Relaxed structures: P21/m Ta2Se3(10-1) on Fm-3m Li2Se(110)

3 cells of Ta2Se3(10-1) on 4 of Li2Se(110), with [111] along [1-1-1]; the film is strained by +0.7% and −1.9% in the plane and +0.8% along its normal. The learned potential PET-MAD placed the film on the substrate, for up to three pairs of terminations. DFT then relaxed up to 6 Å on each side of the interface, with the rest of the substrate held and the rest of the film rigid, and the same atoms of each slab alone.

The interface (72 Li, 72 Se and 24 Ta atoms), relaxed in r2SCAN+rVV10:
168
Lattice="8.4201 5.9539 0 -8.4201 5.9539 0 0 0 43.2" pbc="T T F"
Se -8.416 5.953 7.097
Se -4.207 5.953 7.097
Se 0.004 5.953 7.097
Se 4.214 5.953 7.097
Li -6.311 4.629 7.195
Li -2.101 4.629 7.195
Li 2.109 4.629 7.195
Li 6.319 4.629 7.195
Li -6.313 7.276 7.202
Li -2.103 7.276 7.202
Li 2.107 7.276 7.202
Li 6.317 7.276 7.202
Se -2.102 2.977 9.141
Se 2.108 2.977 9.141
Se -2.102 8.931 9.141
Se 2.108 8.931 9.141
Li 0 1.465 9.18
Li -4.21 4.489 9.184
Li 0.001 4.489 9.184
Li 4.21 4.489 9.184
Li -4.211 7.419 9.18
Li 0 7.419 9.18
Li 4.21 7.419 9.18
Li 0.001 10.443 9.184
Se 0.001 0 11.294
Li -6.311 4.47 11.277
Li -2.101 4.47 11.277
Li 2.109 4.47 11.277
Li 6.319 4.47 11.277
Se -4.209 5.954 11.294
Se 0.001 5.954 11.294
Se 4.211 5.954 11.294
Li -6.315 7.441 11.277
Li -2.105 7.441 11.277
Li 2.105 7.441 11.277
Li 6.315 7.441 11.277
Li 0 1.489 13.371
Se -2.105 2.977 13.371
Se 2.105 2.977 13.371
Li -4.21 4.465 13.371
Li 0 4.465 13.371
Li 4.21 4.465 13.371
Li -4.21 7.442 13.371
Li 0 7.442 13.371
Li 4.21 7.442 13.371
Se -2.105 8.931 13.371
Se 2.105 8.931 13.371
Li 0 10.419 13.371
Se 0 0 15.477
Li -2.105 1.488 15.477
Li 2.105 1.488 15.477
Li -6.315 4.465 15.477
Li -2.105 4.465 15.477
Li 2.105 4.465 15.477
Li 6.315 4.465 15.477
Se -4.21 5.954 15.477
Se 0 5.954 15.477
Se 4.21 5.954 15.477
Li -2.105 7.442 15.477
Li 2.105 7.442 15.477
Li 0 1.489 17.582
Se -2.105 2.977 17.582
Se 2.105 2.977 17.582
Li -4.21 4.465 17.582
Li 0 4.465 17.582
Li 4.21 4.465 17.582
Li -4.21 7.442 17.582
Li 0 7.442 17.582
Li 4.21 7.442 17.582
Se -2.105 8.931 17.582
Se 2.105 8.931 17.582
Li 0 10.419 17.582
Se 4.204 5.951 19.63
Li 2.103 1.487 19.705
Li -2.103 4.473 19.671
Li 2.106 4.462 19.689
Se -4.214 5.951 19.658
Se -0.005 5.953 19.657
Se 8.414 5.951 19.736
Li -2.117 7.444 19.701
Li 2.085 7.435 19.672
Li 6.326 7.428 19.68
Li -2.105 10.412 19.707
Li 2.082 10.424 19.695
Li -4.226 4.443 21.739
Li 0.028 4.448 21.74
Li 4.21 4.464 21.729
Li 4.171 7.469 21.684
Se -2.086 2.966 21.783
Li -4.221 7.398 21.795
Li -0.029 7.449 21.754
Se 2.056 8.944 21.809
Li 0.048 1.486 21.867
Se 2.116 2.949 21.861
Se -2.127 8.929 21.879
Li -0.066 10.423 21.883
Se 4.196 6.01 23.643
Li 6.289 7.264 23.646
Li -6.349 4.607 23.725
Li -2.104 4.577 23.742
Se -0.004 5.942 23.743
Se -4.241 5.858 23.783
Li 2.106 7.337 23.848
Li 2.147 4.586 23.854
Li -2.154 7.302 23.891
Li 6.189 4.55 23.988
Li -6.242 7.371 23.989
Se -0.014 0.022 24.125
Se 2.728 3.778 26.53
Se -2.909 7.85 26.506
Se 5.868 5.36 26.642
Se 0.291 9.283 26.627
Se 3.041 7.349 26.721
Se -0.425 2.406 26.941
Se -0.174 5.733 26.882
Se -3.259 4.395 27.014
Se -5.991 6.359 26.991
Ta -0.043 11.829 27.379
Ta 5.538 7.867 27.509
Ta 2.715 9.837 27.532
Ta 3.822 5.247 28.307
Ta -1.861 9.31 28.296
Ta 1.078 4.127 28.436
Ta -2.104 6.406 28.443
Ta 0.875 7.409 28.382
Ta -4.651 8.226 28.429
Ta -0.858 1.745 29.457
Ta -3.69 3.719 29.537
Ta -6.511 5.707 29.485
Se -0.551 11.157 29.836
Se 5.091 7.169 29.905
Se 2.247 9.173 29.941
Se 2.03 5.825 30.045
Se 4.838 3.84 30.135
Se -0.868 7.833 30.142
Se 1.649 2.308 30.239
Se -1.175 4.3 30.219
Se -4.001 6.29 30.276
Se -0.975 1.622 32.605
Se -3.782 3.606 32.605
Se -6.589 5.591 32.605
Se 4.288 6.088 32.725
Se 1.481 8.073 32.725
Se -1.326 10.057 32.725
Se 1.247 4.76 32.914
Se -1.559 6.745 32.914
Se -4.366 8.729 32.914
Ta 1.557 2.22 33.258
Ta -1.25 4.205 33.258
Ta -4.057 6.189 33.258
Ta 5.376 7.625 34.408
Ta 2.569 9.61 34.408
Ta -0.238 11.595 34.408
Ta 5.367 4.638 34.506
Ta 2.56 6.622 34.506
Ta -0.247 8.607 34.506
Ta 0.754 4.075 35.276
Ta -2.053 6.06 35.276
Ta -4.86 8.045 35.276
Se 1.113 1.604 35.816
Se -1.694 3.589 35.816
Se -4.5 5.574 35.816
Se 3.208 4.563 36.122
Se 0.401 6.548 36.122
Se -2.406 8.533 36.122
Se 6.446 6.163 36.233
Se 3.639 8.148 36.233
Se 0.833 10.133 36.233

The strained slab of P21/m Ta2Se3(10-1) alone (36 Se and 24 Ta atoms), relaxed in r2SCAN+rVV10:
60
Lattice="8.4201 5.9539 0 -8.4201 5.9539 0 0 0 23.04" pbc="T T F"
Se 2.712 3.784 6.622
Se -2.992 7.8 6.627
Se 5.873 5.37 6.695
Se 0.236 9.311 6.742
Se -0.183 5.72 6.832
Se 3.055 7.33 6.772
Se -0.431 2.357 7.085
Se -3.283 4.367 7.107
Se -6.069 6.335 7.111
Ta 5.524 7.843 7.62
Ta 2.684 9.804 7.636
Ta -0.096 11.79 7.626
Ta 3.794 5.249 8.391
Ta 0.886 7.346 8.43
Ta -1.931 9.3 8.384
Ta 1.051 4.137 8.507
Ta -2.063 6.369 8.504
Ta -4.732 8.252 8.548
Ta -0.894 1.73 9.614
Ta -3.726 3.714 9.63
Ta -6.539 5.681 9.633
Se 5.049 7.164 10.018
Se 2.222 9.139 10.044
Se -0.591 11.133 10.033
Se 1.999 5.811 10.14
Se 4.801 3.834 10.234
Se -0.861 7.826 10.189
Se 1.625 2.308 10.345
Se -1.197 4.299 10.293
Se -4.008 6.286 10.345
Se -0.991 1.62 12.707
Se -3.798 3.605 12.707
Se -6.605 5.59 12.707
Se 4.272 6.087 12.827
Se 1.465 8.072 12.827
Se -1.342 10.056 12.827
Se 1.231 4.759 13.016
Se -1.575 6.743 13.016
Se -4.382 8.728 13.016
Ta 1.54 2.219 13.361
Ta -1.266 4.203 13.361
Ta -4.073 6.188 13.361
Ta 5.36 7.624 14.51
Ta 2.553 9.609 14.51
Ta -0.254 11.593 14.51
Ta 5.351 4.636 14.609
Ta 2.544 6.621 14.609
Ta -0.263 8.606 14.609
Ta 0.738 4.074 15.379
Ta -2.069 6.059 15.379
Ta -4.876 8.043 15.379
Se 1.097 1.603 15.918
Se -1.71 3.588 15.918
Se -4.516 5.572 15.918
Se 3.192 4.562 16.225
Se 0.385 6.547 16.225
Se -2.422 8.531 16.225
Se 6.43 6.162 16.335
Se 3.623 8.147 16.335
Se 0.816 10.132 16.335
